Relaxed crystal structures

LaYO3 (Pnma), relaxed in PBEsol:
{"group": "Pnma", "cell": {"a": 6.043, "b": 8.472, "c": 5.841}, "sites": [["La", "4c", 0.0501, 0.25, 0.9826], ["Y", "4b", 0, 0, 0.5], ["O", "4c", 0.4392, 0.25, 0.1315], ["O", "8d", 0.3045, 0.0709, 0.694]]}

Y3BiTi4O14 (C2/c), relaxed in PBEsol:
{"group": "C2/c", "cell": {"a": 12.392, "b": 7.127, "c": 12.39, "beta": 109.32}, "sites": [["Bi", "4a", 0, 0, 0], ["Y", "4b", 0, 0.5, 0], ["Y", "4d", 0.25, 0.25, 0.5], ["Y", "4e", 0, 0.249, 0.25], ["Ti", "4c", 0.25, 0.25, 0], ["Ti", "4e", 0, 0.7459, 0.25], ["Ti", "8f", 0.2489, 0.4992, 0.248], ["O", "8f", 0.4156, 0.0429, 0.2911], ["O", "8f", 0.21, 0.455, 0.0848], ["O", "8f", 0.4129, 0.4522, 0.2857], ["O", "8f", 0.213, 0.0455, 0.0866], ["O", "8f", 0.2105, 0.2493, 0.2895], ["O", "8f", 0.4142, 0.2461, 0.0858], ["O", "8f", 0.4351, 0.2417, 0.5649]]}

Y3ScTi4O14 (C2/c), relaxed in r2SCAN:
{"group": "C2/c", "cell": {"a": 12.288, "b": 7.076, "c": 12.276, "beta": 109.36}, "sites": [["Sc", "4a", 0, 0, 0], ["Y", "4b", 0, 0.5, 0], ["Y", "4d", 0.25, 0.25, 0.5], ["Y", "4e", 0, 0.2373, 0.25], ["Ti", "4c", 0.25, 0.25, 0], ["Ti", "4e", 0, 0.7491, 0.25], ["Ti", "8f", 0.2494, 0.4995, 0.2506], ["O", "8f", 0.4158, 0.0421, 0.2904], ["O", "8f", 0.2086, 0.4574, 0.0833], ["O", "8f", 0.4152, 0.4528, 0.2925], ["O", "8f", 0.209, 0.0465, 0.0857], ["O", "8f", 0.2088, 0.2487, 0.291], ["O", "8f", 0.4152, 0.2547, 0.0847], ["O", "8f", 0.4408, 0.2652, 0.5589]]}

LuY3Ti4O14 (C2/c), relaxed in r2SCAN:
{"group": "C2/c", "cell": {"a": 12.335, "b": 7.122, "c": 12.333, "beta": 109.47}, "sites": [["Lu", "4a", 0, 0, 0], ["Y", "4b", 0, 0.5, 0], ["Y", "4d", 0.25, 0.25, 0.5], ["Y", "4e", 0, 0.2454, 0.25], ["Ti", "4c", 0.25, 0.25, 0], ["Ti", "4e", 0, 0.7495, 0.25], ["Ti", "8f", 0.2501, 0.4997, 0.2504], ["O", "8f", 0.4146, 0.0452, 0.2894], ["O", "8f", 0.21, 0.455, 0.085], ["O", "8f", 0.4156, 0.4548, 0.2916], ["O", "8f", 0.209, 0.0453, 0.0847], ["O", "8f", 0.2098, 0.2496, 0.2901], ["O", "8f", 0.4151, 0.2514, 0.0849], ["O", "8f", 0.4384, 0.2535, 0.5616]]}

Y2Hf2O7 (Fd-3m), relaxed in PBEsol:
{"group": "Fd-3m", "origin": 2, "cell": {"a": 10.406}, "sites": [["Hf", "16c", 0, 0, 0], ["Y", "16d", 0.5, 0.5, 0.5], ["O", "48f", 0.3395, 0.125, 0.125], ["O", "8b", 0.375, 0.375, 0.375]]}

LuY3Ti4O14 (R-3m), relaxed in r2SCAN:
{"group": "R-3m", "cell": {"a": 7.121, "c": 17.443}, "sites": [["Lu", "3a", 0, 0, 0], ["Y", "9d", 0.5, 0, 0.5], ["Ti", "3b", 0, 0, 0.5], ["Ti", "9e", 0.5, 0, 0], ["O", "18h", 0.1369, 0.8631, 0.4434], ["O", "18h", 0.8627, 0.1373, 0.3071], ["O", "6c", 0, 0, 0.1232]]}

SmY3Ti4O14 (R-3m), relaxed in r2SCANh:
{"group": "R-3m", "cell": {"a": 7.144, "c": 17.508}, "sites": [["Sm", "3a", 0, 0, 0], ["Y", "9d", 0.5, 0, 0.5], ["Ti", "3b", 0, 0, 0.5], ["Ti", "9e", 0.5, 0, 0], ["O", "18h", 0.1356, 0.8644, 0.4428], ["O", "18h", 0.8647, 0.1353, 0.3065], ["O", "6c", 0, 0, 0.1281]]}

HoY3Ti4O14 (C2/c), relaxed in r2SCAN:
{"group": "C2/c", "cell": {"a": 12.349, "b": 7.134, "c": 12.349, "beta": 109.5}, "sites": [["Ho", "4a", 0, 0, 0], ["Y", "4b", 0, 0.5, 0], ["Y", "4d", 0.25, 0.25, 0.5], ["Y", "4e", 0, 0.2485, 0.25], ["Ti", "4c", 0.25, 0.25, 0], ["Ti", "4e", 0, 0.7499, 0.25], ["Ti", "8f", 0.2503, 0.4995, 0.2504], ["O", "8f", 0.4145, 0.046, 0.2894], ["O", "8f", 0.2103, 0.4544, 0.0854], ["O", "8f", 0.4155, 0.4554, 0.291], ["O", "8f", 0.2094, 0.0451, 0.0846], ["O", "8f", 0.2101, 0.25, 0.2899], ["O", "8f", 0.415, 0.2507, 0.085], ["O", "8f", 0.4377, 0.2505, 0.5623]]}
